Relaxed crystal structures

Ni2AsPo2 (P63/mmc), relaxed in r2SCAN+rVV10:
{"group": "P6_3/mmc", "cell": {"a": 3.718, "c": 17.803}, "sites": [["Ni", "4e", 0, 0, 0.1821], ["As", "2c", "1/3", "2/3", 0.25], ["Po", "4f", "1/3", "2/3", 0.5968]]}

BaNi2As2 (I4/mmm), relaxed in r2SCAN+rVV10:
{"group": "I4/mmm", "cell": {"a": 4.077, "c": 11.89}, "sites": [["Ba", "2a", 0, 0, 0], ["Ni", "4d", 0, 0.5, 0.25], ["As", "4e", 0, 0, 0.345]]}

NiPo2 (P-3m1), relaxed in r2SCAN+rVV10:
{"group": "P-3m1", "cell": {"a": 3.962, "c": 5.569}, "sites": [["Ni", "1a", 0, 0, 0], ["Po", "2d", "1/3", "2/3", 0.2455]]}

ThAsPo2 (Cmcm), relaxed in r2SCAN+rVV10:
{"group": "Cmcm", "cell": {"a": 4.423, "b": 25.594, "c": 4.377}, "sites": [["Th", "4c", 0, 0.1836, 0.25], ["As", "4c", 0, 0.2977, 0.25], ["Po", "4c", 0, 0.9246, 0.25], ["Po", "4c", 0, 0.5759, 0.25]]}

Y2AsPo5 (Amm2), relaxed in r2SCAN+rVV10:
{"group": "Amm2", "cell": {"a": 4.428, "b": 4.291, "c": 26.372}, "sites": [["Y", "2a", 0, 0, 0.1718], ["Y", "2b", 0.5, 0, 0.8374], ["As", "2b", 0.5, 0, 0.4214], ["Po", "2a", 0, 0, 0.9339], ["Po", "2b", 0.5, 0, 0.0732], ["Po", "2a", 0, 0, 0.5725], ["Po", "2b", 0.5, 0, 0.7096], ["Po", "2a", 0, 0, 0.297]]}

Y2NiPo6 (Amm2), relaxed in r2SCAN+rVV10:
{"group": "Amm2", "cell": {"a": 4.601, "b": 4.534, "c": 26}, "sites": [["Y", "2a", 0, 0, 0.1703], ["Y", "2b", 0.5, 0, 0.8365], ["Ni", "2b", 0.5, 0, 0.254], ["Po", "2b", 0.5, 0, 0.4308], ["Po", "2a", 0, 0, 0.931], ["Po", "2b", 0.5, 0, 0.0764], ["Po", "2a", 0, 0, 0.5758], ["Po", "2b", 0.5, 0, 0.7048], ["Po", "2a", 0, 0, 0.3016]]}

Th2NiAs2Po4 (Amm2), relaxed in r2SCAN+rVV10:
{"group": "Amm2", "cell": {"a": 4.402, "b": 4.424, "c": 25.955}, "sites": [["Th", "2a", 0, 0, 0.1791], ["Th", "2b", 0.5, 0, 0.8235], ["Ni", "2b", 0.5, 0, 0.2513], ["Po", "2b", 0.5, 0, 0.4277], ["Po", "2a", 0, 0, 0.9278], ["Po", "2b", 0.5, 0, 0.0744], ["Po", "2a", 0, 0, 0.575], ["As", "2b", 0.5, 0, 0.7047], ["As", "2a", 0, 0, 0.298]]}

ThNiAsPo2 (Cmcm), relaxed in r2SCAN+rVV10:
{"group": "Cmcm", "cell": {"a": 4.428, "b": 26.237, "c": 4.428}, "sites": [["Th", "4c", 0, 0.1744, 0.25], ["Ni", "4c", 0, 0.75, 0.25], ["As", "4c", 0, 0.2952, 0.25], ["Po", "4c", 0, 0.9279, 0.25], ["Po", "4c", 0, 0.5722, 0.25]]}

Ac2NiPo6 (Amm2), relaxed in r2SCAN+rVV10:
{"group": "Amm2", "cell": {"a": 4.708, "b": 4.646, "c": 27.597}, "sites": [["Ac", "2a", 0, 0, 0.1665], ["Ac", "2b", 0.5, 0, 0.8371], ["Ni", "2b", 0.5, 0, 0.2521], ["Po", "2b", 0.5, 0, 0.4341], ["Po", "2a", 0, 0, 0.9338], ["Po", "2b", 0.5, 0, 0.0698], ["Po", "2a", 0, 0, 0.5697], ["Po", "2b", 0.5, 0, 0.7054], ["Po", "2a", 0, 0, 0.2978]]}

Th2AsPo5 (Amm2), relaxed in r2SCAN+rVV10:
{"group": "Amm2", "cell": {"a": 4.544, "b": 4.513, "c": 25.65}, "sites": [["Th", "2a", 0, 0, 0.1768], ["Th", "2b", 0.5, 0, 0.8296], ["Po", "2b", 0.5, 0, 0.43], ["Po", "2a", 0, 0, 0.93], ["Po", "2b", 0.5, 0, 0.078], ["Po", "2a", 0, 0, 0.5778], ["As", "2b", 0.5, 0, 0.7103], ["Po", "2a", 0, 0, 0.3011]]}

ThAsPo (P4/nmm), relaxed in r2SCAN+rVV10:
{"group": "P4/nmm", "origin": 1, "cell": {"a": 4.399, "c": 8.844}, "sites": [["Po", "2a", 0, 0, 0], ["Th", "2c", 0, 0.5, 0.311], ["As", "2c", 0, 0.5, 0.6406]]}

ThAsPo3 (P4/nmm), relaxed in r2SCAN+rVV10:
{"group": "P4/nmm", "origin": 1, "cell": {"a": 4.385, "c": 16.912}, "sites": [["Th", "2c", 0, 0.5, 0.3995], ["As", "2c", 0, 0.5, 0.5724], ["Po", "4f", 0, 0, 0.2356], ["Po", "2c", 0, 0.5, 0.0241]]}
